Relaxed structures from a DFT study of tricarbonyl(1,3-cyclohexadiene)ruthenium adsorbed on bare W(110)

They can include metastable forms and reference structures, such as a clean host or a free molecule. Learned potentials proposed many of the starting structures, and made any amorphous part.

A slab (C9H8O3RuW64), relaxed in r2SCAN+rVV10 with the first 32 atoms held:
85
Lattice="10.9511 0 0 -3.6504 10.3248 0 0 0 28" pbc="T T F"
W 0.913 1.291 5
W 3.65 1.291 5
W 6.388 1.291 5
W 9.126 1.291 5
W 0 3.872 5
W 2.738 3.872 5
W 5.476 3.872 5
W 8.213 3.872 5
W -0.913 6.453 5
W 1.825 6.453 5
W 4.563 6.453 5
W 7.301 6.453 5
W -1.825 9.034 5
W 0.913 9.034 5
W 3.65 9.034 5
W 6.388 9.034 5
W 0 0 7.235
W 2.738 0 7.235
W 5.476 0 7.235
W 8.213 0 7.235
W -0.913 2.581 7.235
W 1.825 2.581 7.235
W 4.563 2.581 7.235
W 7.301 2.581 7.235
W -1.825 5.162 7.235
W 0.913 5.162 7.235
W 3.65 5.162 7.235
W 6.388 5.162 7.235
W -2.738 7.744 7.235
W 0 7.744 7.235
W 2.738 7.744 7.235
W 5.476 7.744 7.235
W 9.142 1.326 9.449
W 0.011 3.897 9.446
W 1.805 6.435 9.446
W 3.623 9.006 9.444
W 0.914 1.3 9.486
W 3.669 1.269 9.483
W 6.39 1.29 9.532
W 2.754 3.859 9.473
W 5.505 3.859 9.485
W 8.227 3.881 9.47
W 4.552 6.448 9.486
W -0.93 6.466 9.48
W 7.285 6.469 9.491
W -1.844 9.043 9.491
W 0.906 9.022 9.476
W 6.395 9.029 9.49
W 4.626 10.282 11.545
W 2.742 0.012 11.628
W -0.888 2.638 11.639
W 1.842 2.589 11.613
W 3.648 5.139 11.61
W 0.911 5.164 11.595
W 6.376 5.16 11.63
W 9.114 5.158 11.621
W 2.689 7.705 11.643
W -0.004 7.758 11.624
W 0.036 0.024 11.745
W 4.513 2.607 11.709
W 5.457 7.703 11.74
W 8.152 7.788 11.659
W 7.332 2.615 11.823
W 1.821 10.268 11.799
C 8.883 1.395 13.029
C 3.435 9.251 13.054
C 5.8 1.931 13.3
O 10.199 1.393 13.388
O 3.886 8.001 13.375
O 4.779 2.462 13.846
Ru 7.246 0.698 13.957
H 5.902 9.931 15.264
H 4.878 0.427 15.568
H 2.161 8.428 15.572
C 4.873 10.107 15.566
C 5.932 0.224 15.729
H 4.425 8.024 15.754
C 8.162 1.119 15.886
H 8.872 1.936 15.923
C 6.76 1.348 15.993
H 6.358 2.348 16.095
C 4.158 8.961 16.24
C 2.638 9.169 16.218
H 2.208 9.03 17.218
H 4.524 8.899 17.272

A slab (C9H8O3RuW64), relaxed in r2SCAN+rVV10 with the first 32 atoms held:
85
Lattice="10.9511 0 0 -3.6504 10.3248 0 0 0 28" pbc="T T F"
W 0.913 1.291 5
W 3.65 1.291 5
W 6.388 1.291 5
W 9.126 1.291 5
W 0 3.872 5
W 2.738 3.872 5
W 5.476 3.872 5
W 8.213 3.872 5
W -0.913 6.453 5
W 1.825 6.453 5
W 4.563 6.453 5
W 7.301 6.453 5
W -1.825 9.034 5
W 0.913 9.034 5
W 3.65 9.034 5
W 6.388 9.034 5
W 0 0 7.235
W 2.738 0 7.235
W 5.476 0 7.235
W 8.213 0 7.235
W -0.913 2.581 7.235
W 1.825 2.581 7.235
W 4.563 2.581 7.235
W 7.301 2.581 7.235
W -1.825 5.162 7.235
W 0.913 5.162 7.235
W 3.65 5.162 7.235
W 6.388 5.162 7.235
W -2.738 7.744 7.235
W 0 7.744 7.235
W 2.738 7.744 7.235
W 5.476 7.744 7.235
W -0.016 3.858 9.45
W 3.662 9.072 9.441
W 0.923 1.282 9.47
W 3.665 1.286 9.476
W 6.401 1.291 9.487
W 9.136 1.301 9.459
W 2.728 3.879 9.492
W 5.458 3.88 9.481
W 8.199 3.874 9.48
W -0.908 6.432 9.468
W 1.813 6.448 9.482
W 4.564 6.453 9.481
W 7.298 6.453 9.478
W -1.805 9.013 9.485
W 0.908 9.033 9.515
W 6.389 9.05 9.474
W 1.817 2.564 11.611
W 4.539 2.585 11.627
W 7.282 2.602 11.614
W 10.037 2.579 11.602
W -1.809 5.16 11.627
W 6.344 5.165 11.65
W -2.725 7.723 11.625
W 5.518 7.712 11.623
W 2.857 7.769 11.602
W 7.284 10.313 11.621
W 2.658 0.042 11.7
W 5.46 0.019 11.747
W 8.24 0.016 11.725
W 0.867 5.133 11.661
W 3.644 5.138 11.756
W -0.011 7.72 11.814
C 1.747 6.686 13.014
C -0.085 9.225 13.347
C 3.112 9.636 13.321
O 2.127 5.424 13.384
O 4.237 10.047 13.776
O -0.878 10.08 13.838
Ru 1.666 8.451 13.996
H 3.665 6.829 15.261
C 3.024 7.64 15.597
H 4.409 0.244 15.754
H 1.267 6.313 15.796
C 1.66 7.321 15.846
H 6.892 0.496 15.915
H 4.641 9 15.92
C 1.419 9.715 15.878
C 0.804 8.448 16.015
H -0.272 8.33 16.063
C 3.685 8.748 16.377
C 2.784 9.988 16.45
H 3.905 8.368 17.382
H 2.658 10.321 17.488

A slab (C9H8O3RuW64), relaxed in r2SCAN+rVV10 with the first 32 atoms held:
85
Lattice="10.9511 0 0 -3.6504 10.3248 0 0 0 28" pbc="T T F"
W 0.913 1.291 5
W 3.65 1.291 5
W 6.388 1.291 5
W 9.126 1.291 5
W 0 3.872 5
W 2.738 3.872 5
W 5.476 3.872 5
W 8.213 3.872 5
W -0.913 6.453 5
W 1.825 6.453 5
W 4.563 6.453 5
W 7.301 6.453 5
W -1.825 9.034 5
W 0.913 9.034 5
W 3.65 9.034 5
W 6.388 9.034 5
W 0 0 7.235
W 2.738 0 7.235
W 5.476 0 7.235
W 8.213 0 7.235
W -0.913 2.581 7.235
W 1.825 2.581 7.235
W 4.563 2.581 7.235
W 7.301 2.581 7.235
W -1.825 5.162 7.235
W 0.913 5.162 7.235
W 3.65 5.162 7.235
W 6.388 5.162 7.235
W -2.738 7.744 7.235
W 0 7.744 7.235
W 2.738 7.744 7.235
W 5.476 7.744 7.235
W 6.402 1.33 9.442
W -0.93 6.438 9.448
W 0.933 1.269 9.484
W 3.649 1.287 9.518
W 9.127 1.306 9.474
W 0.012 3.862 9.471
W 2.752 3.867 9.474
W 5.489 3.873 9.485
W 8.225 3.884 9.456
W 1.815 6.461 9.493
W 4.545 6.462 9.481
W 7.286 6.455 9.48
W -1.821 9.013 9.468
W 0.9 9.03 9.48
W 3.648 9.035 9.487
W 6.385 9.034 9.477
W 5.606 0.033 11.629
W 10.022 2.565 11.62
W 0.907 5.139 11.61
W 3.625 5.16 11.626
W 6.367 5.179 11.614
W 9.126 5.16 11.601
W -2.722 7.741 11.626
W 5.428 7.745 11.65
W -3.638 10.303 11.623
W 4.614 10.29 11.626
W 1.747 2.613 11.708
W 4.536 2.601 11.733
W 7.328 2.602 11.721
W -0.051 7.713 11.658
W 2.729 7.717 11.756
W -0.922 10.299 11.811
C 0.844 9.253 12.992
C 5.886 1.781 13.245
C 2.643 1.478 13.39
O 1.179 7.986 13.389
O 1.83 2.333 13.842
O 6.963 2.282 13.76
Ru 4.373 0.697 14.003
H -0.311 8.746 15.415
H 4.439 3.055 15.668
C -0.057 9.767 15.684
H 1.597 0.176 15.789
C 4.207 2.006 15.828
H 2.09 9.293 15.804
C 5.306 1.111 15.933
H 6.338 1.436 15.914
C 1.323 10.056 15.875
H 2.141 2.37 16.238
C 2.516 0.236 16.376
C 2.93 1.7 16.574
H -1.355 10.08 17.338
H 3.098 1.913 17.636

A slab (C9H8O3RuW64), relaxed in r2SCAN+rVV10 with the first 32 atoms held:
85
Lattice="10.9511 0 0 -3.6504 10.3248 0 0 0 28" pbc="T T F"
W 0.913 1.291 5
W 3.65 1.291 5
W 6.388 1.291 5
W 9.126 1.291 5
W 0 3.872 5
W 2.738 3.872 5
W 5.476 3.872 5
W 8.213 3.872 5
W -0.913 6.453 5
W 1.825 6.453 5
W 4.563 6.453 5
W 7.301 6.453 5
W -1.825 9.034 5
W 0.913 9.034 5
W 3.65 9.034 5
W 6.388 9.034 5
W 0 0 7.235
W 2.738 0 7.235
W 5.476 0 7.235
W 8.213 0 7.235
W -0.913 2.581 7.235
W 1.825 2.581 7.235
W 4.563 2.581 7.235
W 7.301 2.581 7.235
W -1.825 5.162 7.235
W 0.913 5.162 7.235
W 3.65 5.162 7.235
W 6.388 5.162 7.235
W -2.738 7.744 7.235
W 0 7.744 7.235
W 2.738 7.744 7.235
W 5.476 7.744 7.235
W 3.633 1.253 9.442
W 5.505 3.899 9.444
W 7.321 6.473 9.446
W -1.837 9.008 9.446
W 0.911 1.279 9.486
W 6.385 1.293 9.533
W 9.104 1.314 9.484
W 0.02 3.862 9.491
W 2.733 3.875 9.491
W 8.219 3.888 9.472
W -0.894 6.44 9.48
W 1.841 6.437 9.491
W 4.572 6.458 9.487
W 0.901 9.023 9.474
W 3.622 9.046 9.484
W 6.369 9.047 9.474
W 4.498 2.628 11.553
W 10.037 2.57 11.627
W 9.126 5.149 11.622
W 6.437 5.204 11.641
W -2.737 7.743 11.595
W 0.013 7.746 11.623
W 2.747 7.753 11.628
W 5.473 7.766 11.613
W -0.936 10.264 11.64
W 7.278 10.319 11.611
W 1.787 2.55 11.745
W 0.979 5.117 11.659
W 3.664 5.209 11.747
W 4.602 10.296 11.715
W 7.312 2.629 11.808
W 1.776 10.302 11.801
C 3.888 1.198 13.012
C 5.618 3.692 13.005
C 7.137 0.869 13.339
O 2.578 1.159 13.394
O 5.242 4.939 13.404
O 8.051 0.155 13.854
Ru 5.56 1.891 13.945
H 7.094 3.764 15.495
H 1.174 9.901 15.503
C 5.316 0.522 15.715
C 6.574 2.834 15.708
H 3.397 1.616 15.775
C 4.477 1.667 15.831
C 5.156 2.913 15.837
H 4.616 3.851 15.783
H 8.326 1.643 15.927
H 3.573 9.967 16.09
C 7.367 1.779 16.432
C 6.607 0.447 16.489
H 7.597 2.146 17.44
H 6.368 0.178 17.525

A slab (C9H8O3RuW64), relaxed in r2SCAN+rVV10 with the first 32 atoms held:
85
Lattice="10.9511 0 0 -3.6504 10.3248 0 0 0 28" pbc="T T F"
W 0.913 1.291 5
W 3.65 1.291 5
W 6.388 1.291 5
W 9.126 1.291 5
W 0 3.872 5
W 2.738 3.872 5
W 5.476 3.872 5
W 8.213 3.872 5
W -0.913 6.453 5
W 1.825 6.453 5
W 4.563 6.453 5
W 7.301 6.453 5
W -1.825 9.034 5
W 0.913 9.034 5
W 3.65 9.034 5
W 6.388 9.034 5
W 0 0 7.235
W 2.738 0 7.235
W 5.476 0 7.235
W 8.213 0 7.235
W -0.913 2.581 7.235
W 1.825 2.581 7.235
W 4.563 2.581 7.235
W 7.301 2.581 7.235
W -1.825 5.162 7.235
W 0.913 5.162 7.235
W 3.65 5.162 7.235
W 6.388 5.162 7.235
W -2.738 7.744 7.235
W 0 7.744 7.235
W 2.738 7.744 7.235
W 5.476 7.744 7.235
W 0.912 1.303 9.466
W 3.65 1.29 9.476
W 6.392 1.288 9.471
W 9.147 1.282 9.495
W -0.024 3.883 9.499
W 2.723 3.867 9.459
W 5.444 3.867 9.469
W 8.194 3.859 9.451
W 1.824 6.447 9.498
W 4.56 6.442 9.474
W 7.304 6.434 9.476
W -0.922 6.46 9.48
W -1.815 9.05 9.471
W 0.923 9.042 9.453
W 3.663 9.029 9.483
W 6.412 9.042 9.469
W 2.754 0.02 11.603
W 5.49 0.012 11.628
W 8.181 0.013 11.635
W 1.815 2.59 11.622
W 4.562 2.585 11.611
W 7.307 2.596 11.63
W 10.022 2.579 11.644
W 0.931 5.133 11.631
W 6.419 5.091 11.646
W -2.711 7.754 11.632
W 2.719 7.793 11.615
W 0.016 7.778 11.721
W 5.446 7.755 11.68
W -1.827 5.193 11.803
W 3.652 5.16 11.766
W -3.638 10.317 11.772
C -0.815 6.27 13.138
C 5.089 6.176 13.179
C 7.203 8.599 13.276
O 4.009 5.692 13.74
Ru 6.947 6.658 13.789
O 7.113 9.746 13.833
O -0.166 7.048 13.865
H 7.281 3.928 14.847
C 7 4.897 15.249
H -1.858 5.553 15.363
H 4.939 4.419 15.527
C 8.051 5.81 15.504
C 7.658 7.147 15.781
C 6.25 7.381 15.76
H 5.929 8.418 15.771
H -2.559 7.941 15.866
H 4.296 6.564 16.028
C 5.734 4.939 16.064
C 5.311 6.38 16.383
H 5.911 4.371 16.985
H 5.299 6.552 17.466

A slab (C9H8O3RuW64), relaxed in r2SCAN+rVV10 with the first 32 atoms held:
85
Lattice="10.9511 0 0 -3.6504 10.3248 0 0 0 28" pbc="T T F"
W 0.913 1.291 5
W 3.65 1.291 5
W 6.388 1.291 5
W 9.126 1.291 5
W 0 3.872 5
W 2.738 3.872 5
W 5.476 3.872 5
W 8.213 3.872 5
W -0.913 6.453 5
W 1.825 6.453 5
W 4.563 6.453 5
W 7.301 6.453 5
W -1.825 9.034 5
W 0.913 9.034 5
W 3.65 9.034 5
W 6.388 9.034 5
W 0 0 7.235
W 2.738 0 7.235
W 5.476 0 7.235
W 8.213 0 7.235
W -0.913 2.581 7.235
W 1.825 2.581 7.235
W 4.563 2.581 7.235
W 7.301 2.581 7.235
W -1.825 5.162 7.235
W 0.913 5.162 7.235
W 3.65 5.162 7.235
W 6.388 5.162 7.235
W -2.738 7.744 7.235
W 0 7.744 7.235
W 2.738 7.744 7.235
W 5.476 7.744 7.235
W -1.829 9.029 9.445
W 0.937 1.294 9.478
W 3.66 1.304 9.46
W 6.385 1.295 9.486
W 9.144 1.284 9.49
W -0.011 3.879 9.489
W 2.743 3.871 9.487
W 5.481 3.88 9.46
W 8.213 3.854 9.452
W 4.545 6.449 9.455
W 7.277 6.423 9.454
W -0.917 6.451 9.485
W 1.814 6.466 9.488
W 3.662 9.026 9.492
W 6.387 9.028 9.489
W 0.904 9.056 9.481
W 8.173 0.038 11.648
W -0.904 2.575 11.641
W 1.784 2.605 11.64
W 7.322 2.576 11.623
W 0.958 5.145 11.649
W 3.637 5.186 11.623
W 6.39 5.167 11.579
W 8.199 7.718 11.569
W 2.728 7.752 11.642
W 1.857 10.295 11.641
W 0.006 0.015 11.726
W 4.59 2.623 11.697
W 0.008 7.752 11.726
W 2.769 0.043 11.762
W 9.113 5.171 11.769
W 5.492 7.74 11.795
C 3.556 1.294 13.075
C -1.31 6.913 13.199
C 7 8.81 13.172
O -1.484 5.709 13.716
O 5.926 8.242 13.724
O 4.118 2.105 13.847
Ru -1.988 8.729 13.752
H 0.496 10.024 14.95
H 0.719 7.558 15.293
C -0.324 9.414 15.31
H 1.976 0.789 15.383
C -1.552 10.048 15.534
H 7.683 7.143 15.715
C -2.414 7.813 15.741
C -2.682 9.202 15.754
H 7.268 9.61 15.821
C 0.067 8.12 15.968
H -1.014 6.239 16.098
C -1.153 7.283 16.374
H 0.682 8.363 16.843
H -1.285 7.308 17.462

A slab (C9H8O3RuW64), relaxed in r2SCAN+rVV10 with the first 32 atoms held:
85
Lattice="10.9511 0 0 -3.6504 10.3248 0 0 0 28" pbc="T T F"
W 0.913 1.291 5
W 3.65 1.291 5
W 6.388 1.291 5
W 9.126 1.291 5
W 0 3.872 5
W 2.738 3.872 5
W 5.476 3.872 5
W 8.213 3.872 5
W -0.913 6.453 5
W 1.825 6.453 5
W 4.563 6.453 5
W 7.301 6.453 5
W -1.825 9.034 5
W 0.913 9.034 5
W 3.65 9.034 5
W 6.388 9.034 5
W 0 0 7.235
W 2.738 0 7.235
W 5.476 0 7.235
W 8.213 0 7.235
W -0.913 2.581 7.235
W 1.825 2.581 7.235
W 4.563 2.581 7.235
W 7.301 2.581 7.235
W -1.825 5.162 7.235
W 0.913 5.162 7.235
W 3.65 5.162 7.235
W 6.388 5.162 7.235
W -2.738 7.744 7.235
W 0 7.744 7.235
W 2.738 7.744 7.235
W 5.476 7.744 7.235
W 3.671 1.334 9.438
W 7.285 6.44 9.448
W 3.632 9.012 9.441
W 0.904 1.288 9.486
W 6.398 1.296 9.501
W 9.144 1.289 9.492
W 0.014 3.865 9.477
W 2.76 3.884 9.469
W 5.497 3.878 9.469
W 8.23 3.854 9.498
W -0.927 6.46 9.509
W 1.8 6.465 9.483
W 4.552 6.453 9.475
W -1.834 9.021 9.47
W 0.899 9.038 9.486
W 6.373 9.017 9.473
W 2.802 0.059 11.592
W 9.131 5.128 11.606
W 0.891 5.188 11.633
W 3.641 5.193 11.605
W 6.391 5.19 11.618
W 5.49 7.723 11.63
W 2.704 7.755 11.625
W 1.829 10.287 11.611
W 1.795 2.646 11.657
W 7.281 2.652 11.694
W 8.174 7.745 11.687
W 4.584 10.309 11.696
W 7.265 10.253 11.701
W -0.864 2.541 11.783
W 4.587 2.605 11.757
W -0.017 7.732 11.767
C -2.041 9.377 13.014
C 8.556 1.325 13.077
C 3.032 1.908 13.277
O -1.58 8.14 13.407
O 8.711 2.47 13.618
Ru 1.38 0.937 13.779
O 4.153 2.227 13.803
H -0.026 3.2 14.992
C 0.62 2.399 15.335
H 9.917 0.955 15.354
C 0.023 1.125 15.513
H 2.385 3.573 15.558
C 0.919 0.038 15.703
C 2.301 0.38 15.717
H -3.088 9.34 15.702
H -0.639 9.885 15.669
C 1.836 2.817 16.124
H 3.779 1.849 16.197
C 2.745 1.622 16.451
H 1.496 3.31 17.044
H 2.723 1.407 17.526

A slab (C9H8O3RuW64), relaxed in rev-vdW-DF2 with the first 32 atoms held:
85
Lattice="10.9873 0 0 -3.6624 10.3589 0 0 0 28.0924" pbc="T T F"
W 0.916 1.295 5.016
W 3.662 1.295 5.016
W 6.409 1.295 5.016
W 9.156 1.295 5.016
W 0 3.885 5.016
W 2.747 3.885 5.016
W 5.494 3.885 5.016
W 8.24 3.885 5.016
W -0.916 6.474 5.016
W 1.831 6.474 5.016
W 4.578 6.474 5.016
W 7.325 6.474 5.016
W -1.831 9.064 5.016
W 0.916 9.064 5.016
W 3.662 9.064 5.016
W 6.409 9.064 5.016
W 0 0 7.259
W 2.747 0 7.259
W 5.494 0 7.259
W 8.24 0 7.259
W -0.916 2.59 7.259
W 1.831 2.59 7.259
W 4.578 2.59 7.259
W 7.325 2.59 7.259
W -1.831 5.179 7.259
W 0.916 5.179 7.259
W 3.662 5.179 7.259
W 6.409 5.179 7.259
W -2.747 7.77 7.259
W 0 7.77 7.259
W 2.747 7.77 7.259
W 5.494 7.77 7.259
W 0.916 1.304 9.516
W 3.683 1.271 9.512
W 9.172 1.332 9.473
W 0.013 3.912 9.472
W 2.765 3.871 9.501
W 5.526 3.87 9.514
W 8.255 3.893 9.497
W -0.934 6.488 9.509
W 1.81 6.455 9.472
W 4.568 6.47 9.515
W 7.309 6.489 9.521
W 3.634 9.035 9.47
W -1.85 9.073 9.521
W 0.91 9.052 9.501
W 6.417 9.058 9.519
W 6.413 1.294 9.566
W 1.847 2.6 11.646
W 0.915 5.18 11.628
W 3.659 5.156 11.643
W 4.649 10.31 11.578
W 2.754 0.011 11.666
W 4.524 2.617 11.735
W -0.891 2.65 11.668
W 6.399 5.174 11.667
W 9.144 5.173 11.653
W 2.695 7.729 11.672
W 0 7.785 11.657
W 8.179 7.813 11.697
W 0.045 0.022 11.778
W 5.482 7.721 11.775
W 1.826 10.307 11.841
W 7.355 2.623 11.863
C 8.903 1.407 13.059
C 3.457 9.276 13.081
C 5.799 1.908 13.324
O 10.231 1.404 13.42
O 3.904 8.014 13.408
O 4.782 2.468 13.878
Ru 7.267 0.694 13.997
H 5.96 10.034 15.309
H 4.903 0.341 15.616
C 4.918 10.176 15.612
H 2.241 8.398 15.655
C 5.972 0.175 15.777
H 4.529 8.071 15.777
C 8.176 1.148 15.933
C 6.763 1.334 16.037
H 8.867 1.992 15.974
H 6.325 2.328 16.144
C 4.242 9.002 16.283
C 2.713 9.169 16.283
H 4.626 8.931 17.317
H 2.3 9.034 17.3

A slab (C9H8O3RuW64), relaxed in vdW-DF2 with the first 32 atoms held:
85
Lattice="11.2424 0 0 -3.7475 10.5994 0 0 0 28.7448" pbc="T T F"
W 0.937 1.325 5.133
W 3.747 1.325 5.133
W 6.558 1.325 5.133
W 9.369 1.325 5.133
W 0 3.975 5.133
W 2.811 3.975 5.133
W 5.622 3.975 5.133
W 8.431 3.975 5.133
W -0.937 6.625 5.133
W 1.873 6.625 5.133
W 4.684 6.625 5.133
W 7.495 6.625 5.133
W -1.874 9.274 5.133
W 0.937 9.274 5.133
W 3.747 9.274 5.133
W 6.558 9.274 5.133
W 0 0 7.428
W 2.811 0 7.428
W 5.622 0 7.428
W 8.431 0 7.428
W -0.937 2.65 7.428
W 1.873 2.65 7.428
W 4.684 2.65 7.428
W 7.495 2.65 7.428
W -1.874 5.299 7.428
W 0.937 5.299 7.428
W 3.747 5.299 7.428
W 6.558 5.299 7.428
W -2.811 7.95 7.428
W 0 7.95 7.428
W 2.811 7.95 7.428
W 5.622 7.95 7.428
W 0.935 1.334 9.743
W 3.767 1.305 9.739
W 9.383 1.363 9.704
W 0.013 4.001 9.696
W 2.829 3.959 9.724
W 5.656 3.956 9.745
W 8.449 3.983 9.717
W -0.957 6.639 9.731
W 1.85 6.605 9.695
W 4.671 6.622 9.74
W 7.475 6.642 9.744
W 3.718 9.243 9.694
W -1.894 9.284 9.742
W 0.93 9.264 9.728
W 6.562 9.269 9.744
W 6.56 1.325 9.789
W 2.821 0.009 11.944
W -0.922 2.725 11.948
W 1.889 2.663 11.918
W 0.936 5.299 11.903
W 3.74 5.274 11.913
W 6.548 5.303 11.942
W 9.361 5.292 11.924
W -0.01 7.958 11.929
W 4.752 10.56 11.859
W 0.059 0.009 12.049
W 4.621 2.678 12.012
W 2.74 7.903 11.954
W 5.615 7.905 12.04
W 8.366 7.999 11.971
W 1.855 10.532 12.089
W 7.501 2.703 12.16
C 9.107 1.43 13.377
C 3.457 9.555 13.399
O 10.439 1.432 13.736
C 6.047 2.176 13.716
O 3.933 8.29 13.718
O 4.97 2.596 14.242
Ru 7.447 0.754 14.352
H 6.033 10.23 15.806
H 2.234 8.69 16.003
H 5.021 0.422 16.105
H 4.516 8.293 16.139
C 4.994 10.389 16.078
C 6.078 0.225 16.247
C 8.338 1.116 16.387
H 9.034 1.942 16.444
C 6.921 1.334 16.491
H 6.522 2.334 16.605
C 4.255 9.202 16.679
C 2.713 9.413 16.668
H 4.608 9.072 17.71
H 2.298 9.231 17.668

A slab (C9H8O3RuW64), relaxed in rev-vdW-DF2 with the first 32 atoms held:
85
Lattice="10.9873 0 0 -3.6624 10.3589 0 0 0 28.0924" pbc="T T F"
W 0.916 1.295 5.016
W 3.662 1.295 5.016
W 6.409 1.295 5.016
W 9.156 1.295 5.016
W 0 3.885 5.016
W 2.747 3.885 5.016
W 5.494 3.885 5.016
W 8.24 3.885 5.016
W -0.916 6.474 5.016
W 1.831 6.474 5.016
W 4.578 6.474 5.016
W 7.325 6.474 5.016
W -1.831 9.064 5.016
W 0.916 9.064 5.016
W 3.662 9.064 5.016
W 6.409 9.064 5.016
W 0 0 7.259
W 2.747 0 7.259
W 5.494 0 7.259
W 8.24 0 7.259
W -0.916 2.59 7.259
W 1.831 2.59 7.259
W 4.578 2.59 7.259
W 7.325 2.59 7.259
W -1.831 5.179 7.259
W 0.916 5.179 7.259
W 3.662 5.179 7.259
W 6.409 5.179 7.259
W -2.747 7.77 7.259
W 0 7.77 7.259
W 2.747 7.77 7.259
W 5.494 7.77 7.259
W 0.939 1.297 9.505
W 3.672 1.308 9.486
W 6.408 1.299 9.515
W 9.175 1.288 9.519
W -0.012 3.891 9.518
W 2.752 3.885 9.515
W 5.5 3.892 9.489
W 8.242 3.867 9.481
W 7.3 6.441 9.482
W -0.92 6.472 9.514
W 1.82 6.489 9.517
W 4.561 6.472 9.485
W -1.834 9.059 9.472
W 0.907 9.084 9.508
W 3.675 9.055 9.52
W 6.408 9.058 9.519
W 6.411 5.182 11.618
W 8.228 7.746 11.599
W 8.199 0.041 11.678
W -0.912 2.583 11.677
W 1.788 2.611 11.671
W 4.608 2.631 11.724
W 7.344 2.588 11.658
W 0.965 5.164 11.677
W 3.653 5.203 11.655
W 2.737 7.775 11.677
W 1.862 10.327 11.673
W 0.001 0.016 11.762
W 2.779 0.044 11.797
W 9.148 5.185 11.8
W 0.011 7.775 11.763
W 5.506 7.769 11.824
C 3.527 1.331 13.114
C -1.325 6.94 13.234
C 7.03 8.831 13.209
O -1.513 5.733 13.759
O 5.957 8.252 13.766
Ru -1.986 8.772 13.794
O 4.08 2.145 13.898
H 0.501 10.069 14.974
C -0.324 9.456 15.342
H 1.984 0.814 15.427
H 0.743 7.602 15.356
C -1.555 10.098 15.573
H 7.717 7.177 15.766
C -2.412 7.855 15.793
C -2.685 9.249 15.803
H 7.293 9.658 15.878
C 0.074 8.171 16.022
H -1.004 6.274 16.149
C -1.146 7.326 16.427
H 0.684 8.431 16.908
H -1.28 7.347 17.524

A slab (C9H8O3RuW64), relaxed in vdW-DF2 with the first 32 atoms held:
85
Lattice="11.2424 0 0 -3.7475 10.5994 0 0 0 28.7448" pbc="T T F"
W 0.937 1.325 5.133
W 3.747 1.325 5.133
W 6.558 1.325 5.133
W 9.369 1.325 5.133
W 0 3.975 5.133
W 2.811 3.975 5.133
W 5.622 3.975 5.133
W 8.431 3.975 5.133
W -0.937 6.625 5.133
W 1.873 6.625 5.133
W 4.684 6.625 5.133
W 7.495 6.625 5.133
W -1.874 9.274 5.133
W 0.937 9.274 5.133
W 3.747 9.274 5.133
W 6.558 9.274 5.133
W 0 0 7.428
W 2.811 0 7.428
W 5.622 0 7.428
W 8.431 0 7.428
W -0.937 2.65 7.428
W 1.873 2.65 7.428
W 4.684 2.65 7.428
W 7.495 2.65 7.428
W -1.874 5.299 7.428
W 0.937 5.299 7.428
W 3.747 5.299 7.428
W 6.558 5.299 7.428
W -2.811 7.95 7.428
W 0 7.95 7.428
W 2.811 7.95 7.428
W 5.622 7.95 7.428
W 0.962 1.326 9.727
W 3.758 1.339 9.713
W 6.558 1.327 9.734
W 9.39 1.319 9.743
W -0.016 3.985 9.739
W 2.813 3.976 9.735
W 5.624 3.978 9.718
W 8.431 3.958 9.704
W -0.943 6.623 9.743
W 1.861 6.641 9.742
W 4.668 6.62 9.708
W 7.469 6.591 9.71
W -1.877 9.269 9.697
W 0.927 9.296 9.73
W 3.764 9.263 9.742
W 6.559 9.267 9.748
W 8.386 0.05 11.946
W -0.936 2.646 11.947
W 7.511 2.648 11.931
W 1.815 2.679 11.937
W 0.999 5.28 11.946
W 3.74 5.321 11.929
W 6.561 5.304 11.894
W 8.431 7.941 11.877
W 2.805 7.953 11.948
W 1.917 10.555 11.941
W 0.001 0.021 12.046
W 4.709 2.683 11.986
W 0.014 7.957 12.046
W 2.852 0.055 12.096
W 9.354 5.304 12.078
W 5.636 7.942 12.104
C 3.607 1.327 13.472
C 7.218 9.074 13.546
C -1.325 7.136 13.572
O -1.523 5.921 14.073
O 6.142 8.481 14.082
Ru -2.046 8.967 14.155
O 4.121 2.092 14.307
H 0.443 10.497 15.693
H 0.771 7.989 15.79
H 1.91 0.761 15.954
C -0.345 9.811 15.978
C -1.636 10.307 16.101
H 8.015 7.289 16.243
C -2.413 8.003 16.262
C -2.734 9.378 16.255
H 7.489 9.735 16.31
H -0.889 6.504 16.512
C 0.095 8.461 16.509
C -1.095 7.519 16.852
H 0.703 8.641 17.406
H -1.22 7.466 17.941
